Relaxed structures: Pnma PbBr2(001) on Fm-3m HfO2(111)

2 cells of PbBr2(001) on 7 of HfO2(111), with [1-10] along [2-31]; the film is strained by +1.9% and −0.4% in the plane and −0.2% along its normal. The learned potential PET-MAD placed the film on the substrate, for up to three pairs of terminations. DFT then relaxed up to 6 Å on each side of the interface, with the rest of the substrate held and the rest of the film rigid, and the same atoms of each slab alone.

The interface (32 Br, 49 Hf, 98 O and 16 Pb atoms), relaxed in r2SCAN+rVV10:
195
Lattice="-1.7812 9.2553 0 -7.1247 -6.1702 0 0 0 51.84" pbc="T T F"
O -7.123 -4.114 6.572
O -5.342 -1.029 6.572
O -1.779 -1.029 6.572
O -7.123 2.056 6.572
O -3.56 2.056 6.572
O -5.342 5.142 6.572
O -1.779 5.141 6.572
Hf -5.346 -3.091 7.37
Hf -7.128 -0.006 7.37
Hf -3.565 -0.006 7.37
Hf -5.346 3.079 7.37
Hf -1.784 3.079 7.37
Hf -3.565 6.164 7.37
Hf -1.784 9.249 7.37
O -7.124 -2.058 8.103
O -3.561 -2.058 8.103
O -5.343 1.027 8.103
O -1.78 1.027 8.103
O -7.124 4.112 8.103
O -3.561 4.112 8.103
O -1.78 7.197 8.103
O -5.343 -3.087 9.504
O -7.125 -0.002 9.504
O -3.562 -0.002 9.504
O -5.343 3.083 9.504
O -1.781 3.083 9.504
O -3.562 6.168 9.504
O -1.781 9.254 9.504
Hf -7.131 -2.059 10.246
Hf -3.568 -2.059 10.246
Hf -5.35 1.026 10.246
Hf -1.787 1.026 10.246
Hf -7.131 4.111 10.246
Hf -3.568 4.111 10.246
Hf -1.787 7.197 10.246
O -7.125 -4.115 10.974
O -5.344 -1.03 10.974
O -1.781 -1.03 10.974
O -7.125 2.055 10.974
O -3.563 2.055 10.974
O -5.344 5.14 10.974
O -1.782 5.14 10.974
O -7.125 -2.057 12.442
O -3.562 -2.057 12.442
O -5.343 1.028 12.442
O -1.781 1.028 12.442
O -7.125 4.114 12.442
O -3.562 4.114 12.442
O -1.781 7.199 12.442
Hf -7.125 -4.114 13.169
Hf -5.343 -1.028 13.169
Hf -1.781 -1.028 13.169
Hf -7.125 2.057 13.169
Hf -3.562 2.057 13.169
Hf -5.343 5.142 13.169
Hf -1.781 5.142 13.169
O -5.343 -3.085 13.896
O -7.125 0 13.896
O -3.562 0 13.896
O 0 0 13.896
O -5.343 3.085 13.896
O -1.781 3.085 13.896
O -3.562 6.17 13.896
O -7.125 -4.114 15.35
O -5.343 -1.028 15.35
O -1.781 -1.028 15.35
O -7.125 2.057 15.35
O -3.562 2.057 15.35
O -5.343 5.142 15.35
O -1.781 5.142 15.35
Hf -5.343 -3.085 16.077
Hf -7.125 0 16.077
Hf -3.562 0 16.077
Hf 0 0 16.077
Hf -5.343 3.085 16.077
Hf -1.781 3.085 16.077
Hf -3.562 6.17 16.077
O -7.125 -2.057 16.805
O -3.562 -2.057 16.805
O -5.343 1.028 16.805
O -1.781 1.028 16.805
O -7.125 4.114 16.805
O -3.562 4.114 16.805
O -1.781 7.199 16.805
O -5.343 -3.085 18.259
O -7.125 0 18.259
O -3.562 0 18.259
O 0 0 18.259
O -5.343 3.085 18.259
O -1.781 3.085 18.259
O -3.562 6.17 18.259
Hf -7.125 -2.057 18.986
Hf -3.562 -2.057 18.986
Hf -5.343 1.028 18.986
Hf -1.781 1.028 18.986
Hf -7.125 4.114 18.986
Hf -3.562 4.114 18.986
Hf -1.781 7.199 18.986
O -7.125 -4.114 19.713
O -5.343 -1.028 19.713
O -1.781 -1.028 19.713
O -7.125 2.057 19.713
O -3.562 2.057 19.713
O -5.343 5.142 19.713
O -1.781 5.142 19.713
O -1.784 7.236 21.146
O -7.061 -2.086 21.229
O -3.587 -2.05 21.175
O -5.374 0.984 21.222
O -1.748 1.039 21.195
O -7.153 4.134 21.166
O -3.566 4.109 21.158
Hf -7.103 -4.105 21.93
Hf -5.315 -1.057 21.902
Hf -1.774 -1.026 21.874
Hf -7.123 2.068 21.921
Hf -3.574 2.069 21.882
Hf -1.829 5.141 21.929
Hf -5.313 5.112 21.965
O -3.54 -0.012 22.632
O -5.375 3.117 22.592
O -1.817 3.121 22.625
O -3.547 6.209 22.602
O -7.28 -0.01 22.686
O -8.863 3.089 22.7
O -5.21 -3.182 22.802
O -5.421 -1.006 23.974
O -1.762 -1.026 24.025
O -3.627 2.064 23.961
O -7.194 -4.027 24.054
O -7.003 2.029 24.073
O -4.962 4.981 24.235
O -1.959 5.079 24.235
Hf -3.611 0.011 24.747
Hf -7.091 -6.117 24.784
Hf -7.144 0 24.765
Hf -1.86 3.012 24.787
Hf -3.538 6.387 24.833
Hf -5.41 -3.023 24.917
Hf -5.316 3.042 24.869
O -7.149 4.204 25.408
O -3.615 -1.983 25.475
O -1.809 0.981 25.494
O -1.699 7.316 25.521
O -7.107 -2.014 25.642
O -5.309 0.871 25.637
O -3.543 3.331 26.025
Br -3.228 5.828 27.717
Br -6.556 2.645 27.918
Br -5.084 -2.898 28.184
Pb -3.586 2.818 28.328
Pb -7.056 -0.428 28.53
Br -1.344 0.246 28.502
Br -4.72 0.306 30.025
Br -1.097 3.569 30.034
Pb -6.105 -5.024 30.075
Pb -2.542 -1.982 30.117
Br -8.375 1.008 30.8
Br -4.778 4.213 30.834
Br -2.269 1.209 32.519
Br -5.83 -1.893 32.572
Pb -5.38 1.21 33.17
Pb -1.818 4.295 33.17
Br -7.568 3.732 33.287
Br -4.005 6.817 33.287
Br -7.829 0.439 34.776
Br -4.266 3.524 34.776
Pb -4.68 -3.206 34.891
Pb -1.117 -0.121 34.891
Br -4.242 -0.114 35.573
Br -0.68 2.971 35.573
Br -6.914 2.962 37.266
Br -3.352 6.047 37.266
Pb -7.354 -0.126 37.947
Pb -3.791 2.959 37.947
Br -5.168 -2.649 38.063
Br -1.606 0.436 38.063
Br -4.903 0.642 39.551
Br -1.34 3.727 39.551
Pb -6.279 -4.966 39.667
Pb -2.716 -1.881 39.667
Br -8.497 1.194 40.348
Br -4.935 4.279 40.348
Br -5.759 -1.967 42.026
Br -2.196 1.118 42.026
Br -7.445 3.583 42.827
Br -3.882 6.669 42.827
Pb -5.357 1.16 42.98
Pb -1.794 4.245 42.98
Pb -4.639 -3.259 44.278
Pb -1.076 -0.174 44.278
Br -7.741 0.317 44.566
Br -4.179 3.402 44.566
Br -7.599 -3.437 45.201
Br -4.036 -0.352 45.201

The strained slab of Pnma PbBr2(001) alone (32 Br and 16 Pb atoms), relaxed in r2SCAN+rVV10:
48
Lattice="-1.7812 9.2553 0 -7.1247 -6.1702 0 0 0 30.72" pbc="T T F"
Br -6.696 2.712 6.577
Br -3.133 5.797 6.577
Br -5.058 -2.775 7.213
Br -1.496 0.31 7.213
Pb -7.303 -0.19 7.507
Pb -3.74 2.895 7.507
Pb -6.232 -5.013 8.796
Pb -2.67 -1.928 8.796
Br -4.76 0.476 8.954
Br -1.198 3.561 8.954
Br -8.431 1.115 9.755
Br -4.869 4.2 9.755
Br -5.89 -1.822 11.484
Br -2.327 1.263 11.484
Pb -5.428 1.247 12.112
Pb -1.866 4.332 12.112
Br -7.616 3.769 12.229
Br -4.054 6.854 12.229
Br -7.877 0.476 13.718
Br -4.315 3.561 13.718
Pb -4.728 -3.168 13.833
Pb -1.166 -0.083 13.833
Br -4.291 -0.077 14.515
Br -0.728 3.009 14.515
Br -6.962 2.999 16.208
Br -3.4 6.085 16.208
Pb -7.402 -0.089 16.888
Pb -3.84 2.997 16.888
Br -5.217 -2.611 17.005
Br -1.654 0.474 17.005
Br -4.951 0.68 18.493
Br -1.389 3.765 18.493
Pb -6.327 -4.928 18.609
Pb -2.765 -1.843 18.609
Br -8.546 1.232 19.29
Br -4.983 4.317 19.29
Br -5.807 -1.929 20.968
Br -2.245 1.156 20.968
Br -7.493 3.621 21.769
Br -3.931 6.706 21.769
Pb -5.405 1.197 21.922
Pb -1.843 4.282 21.922
Pb -4.687 -3.222 23.22
Pb -1.125 -0.136 23.22
Br -7.79 0.355 23.508
Br -4.227 3.44 23.508
Br -7.647 -3.4 24.143
Br -4.085 -0.314 24.143
